Relaxed structures from a DFT study of one Ir atom on free-standing monolayer 1H-WS2 with a vacancy of one W and all its six S neighbours

They can include metastable forms and reference structures, such as a clean host or a free molecule. Learned potentials proposed many of the starting structures, and made any amorphous part.

A slab (IrS48W26, net moment 3 μB), relaxed in r2SCAN+rVV10:
75
Lattice="14.2655 8.2362 0 -14.2655 8.2362 0 0 0 17" pbc="T T F"
S -3.029 1.803 6.939
S -1.556 4.463 6.943
S -7.955 4.595 6.945
S -4.755 4.565 6.948
S -6.369 7.338 6.946
S -3.167 7.306 6.946
S 0.001 7.285 6.943
S 3.171 7.286 6.945
S 6.378 7.324 6.947
S -4.735 10.097 6.944
S -1.569 10.087 6.942
S 1.579 10.071 6.943
S 4.747 10.075 6.946
S 7.955 10.071 6.947
S 0.046 12.944 6.936
S 3.09 12.886 6.942
S 2.962 1.715 6.978
S 1.543 4.441 6.952
S 4.747 4.539 6.951
S 7.979 4.608 6.951
S -9.644 7.36 6.954
S 9.672 7.386 6.96
S -7.963 10.077 6.95
S -3.04 12.923 6.955
W 1.377 2.642 8.505
W -4.716 2.737 8.506
W -1.414 2.67 8.5
W 4.684 2.707 8.501
W -0.006 5.429 8.501
W 3.155 5.437 8.502
W -6.355 5.501 8.503
W -3.16 5.457 8.502
W 6.361 5.488 8.503
W 9.603 5.546 8.501
Ir 13.784 7.969 8.506
W -11.286 8.126 8.502
W -4.758 8.248 8.5
W -1.577 8.233 8.5
W 1.585 8.22 8.499
W 4.763 8.227 8.502
W -7.977 8.251 8.5
W 7.986 8.25 8.504
W 11.327 8.29 8.506
W -6.333 11.001 8.499
W -3.128 11.029 8.497
W 0.01 11.02 8.495
W 3.148 11.007 8.499
W 6.341 10.99 8.502
W 4.696 13.755 8.5
W -1.42 13.904 8.495
W 1.594 13.897 8.497
S 2.967 1.718 10.03
S -9.647 7.356 10.05
S 9.669 7.38 10.047
S -3.032 12.922 10.04
S -3.024 1.803 10.064
S 1.547 4.443 10.053
S -1.557 4.467 10.059
S 4.747 4.539 10.052
S -7.958 4.596 10.058
S -4.755 4.568 10.058
S 7.98 4.607 10.051
S -6.369 7.341 10.057
S -3.167 7.308 10.056
S 0.001 7.287 10.057
S 3.17 7.287 10.056
S 6.376 7.324 10.058
S -7.962 10.079 10.051
S -4.733 10.098 10.054
S -1.568 10.089 10.054
S 1.576 10.074 10.054
S 4.744 10.076 10.056
S 7.952 10.071 10.06
S 0.044 12.945 10.062
S 3.086 12.891 10.057

A slab (IrS48W26, net moment 3 μB), relaxed in r2SCAN+rVV10:
75
Lattice="14.2655 8.2362 0 -14.2655 8.2362 0 0 0 17" pbc="T T F"
S -4.744 4.547 6.947
S 4.746 4.551 6.942
S -6.351 7.323 6.946
S -3.154 7.286 6.947
S 3.155 7.288 6.944
S 6.355 7.325 6.946
S -9.614 7.353 6.942
S 9.623 7.351 6.943
S -11.187 9.96 6.936
S 11.19 9.957 6.939
S -7.932 10.069 6.943
S -4.724 10.082 6.945
S 4.726 10.082 6.946
S 7.935 10.071 6.948
S -6.308 12.828 6.943
S 6.309 12.828 6.945
S -1.56 4.403 6.96
S 1.555 4.407 6.955
S -0.001 7.257 6.951
S -1.557 10.092 6.952
S 1.557 10.093 6.95
S -3.074 12.915 6.952
S 3.07 12.908 6.954
S -0.004 13.048 6.978
Ir -0.009 0.55 8.506
W -1.515 2.517 8.506
W 1.514 2.513 8.495
W -3.151 5.431 8.504
W -0.001 5.383 8.501
W 3.15 5.43 8.498
W -9.564 5.528 8.5
W -6.347 5.485 8.502
W 6.347 5.485 8.5
W 9.561 5.526 8.502
W -11.238 8.143 8.497
W 11.246 8.125 8.5
W -7.958 8.242 8.499
W -4.743 8.233 8.502
W -1.572 8.219 8.503
W 1.573 8.219 8.499
W 4.744 8.232 8.501
W 7.961 8.243 8.502
W -9.538 10.953 8.495
W -6.325 10.989 8.499
W -3.131 11.02 8.502
W 3.132 11.019 8.5
W 6.324 10.989 8.503
W 9.538 10.951 8.506
W -0.002 11.061 8.501
W 1.585 13.947 8.503
W -1.599 13.958 8.506
S -1.557 4.408 10.047
S 1.559 4.401 10.04
S -0.004 13.043 10.031
S -4.745 4.55 10.06
S 4.744 4.549 10.054
S -6.353 7.325 10.056
S -3.154 7.288 10.058
S 0.001 7.257 10.051
S 3.154 7.285 10.054
S 6.354 7.324 10.056
S -9.62 7.354 10.057
S 9.619 7.351 10.059
S -11.189 9.961 10.062
S 11.192 9.953 10.064
S -7.936 10.07 10.054
S -4.726 10.083 10.056
S -1.557 10.091 10.053
S 1.556 10.091 10.052
S 4.724 10.081 10.057
S 7.933 10.069 10.058
S -6.31 12.827 10.058
S 6.306 12.829 10.058
S -3.074 12.911 10.053
S 3.072 12.912 10.05

A slab (S48W26, net moment 2 μB), relaxed in r2SCAN+rVV10:
74
Lattice="14.2655 8.2362 0 -14.2655 8.2362 0 0 0 17" pbc="T T F"
S -4.712 4.532 6.949
S 1.531 4.546 6.922
S -7.902 4.565 6.94
S -1.555 4.555 6.917
S 7.893 4.57 6.941
S -9.575 7.309 6.921
S -6.353 7.319 6.942
S -3.167 7.341 6.942
S 3.151 7.331 6.943
S 6.34 7.314 6.943
S 9.567 7.318 6.926
S -0.009 7.366 6.94
S -4.772 10.09 6.942
S 1.557 10.145 6.949
S 4.762 10.078 6.943
S -3.156 12.882 6.926
S 3.156 12.867 6.917
S -2.906 1.69 6.986
S 2.871 1.671 6.994
S 4.694 4.523 6.952
S -8.013 10.06 6.952
S 7.998 10.06 6.952
S -1.566 10.152 6.952
S -0.001 13.13 6.985
W -4.646 2.697 8.5
W 4.63 2.686 8.5
W -1.378 2.835 8.5
W 1.345 2.824 8.5
W -9.508 5.489 8.5
W -6.314 5.477 8.5
W -3.153 5.491 8.5
W -0.012 5.513 8.5
W 3.131 5.481 8.5
W 6.3 5.474 8.5
W 9.501 5.498 8.5
W -11.159 8.009 8.5
W 11.154 8.045 8.5
W -7.965 8.227 8.5
W 4.751 8.24 8.5
W 7.951 8.226 8.5
W -4.765 8.25 8.5
W -1.589 8.289 8.5
W 1.574 8.285 8.5
W -6.386 10.975 8.5
W -3.178 11.029 8.5
W 3.168 11.016 8.5
W 6.373 10.971 8.5
W 0.001 11.12 8.5
W -1.733 13.892 8.5
W 1.755 13.881 8.5
S -2.906 1.69 10.015
S 2.871 1.671 10.005
S 4.695 4.523 10.049
S -8.013 10.06 10.048
S 7.998 10.06 10.048
S -1.566 10.152 10.048
S -0.001 13.13 10.014
S -4.712 4.532 10.051
S 1.531 4.546 10.079
S -7.902 4.565 10.06
S -1.556 4.555 10.083
S 7.893 4.57 10.059
S -9.575 7.309 10.078
S -6.353 7.319 10.057
S -3.167 7.341 10.057
S 3.151 7.331 10.058
S 6.341 7.314 10.058
S 9.567 7.318 10.074
S -0.009 7.366 10.06
S -4.772 10.09 10.058
S 1.557 10.145 10.051
S 4.763 10.079 10.057
S -3.156 12.882 10.074
S 3.155 12.868 10.083
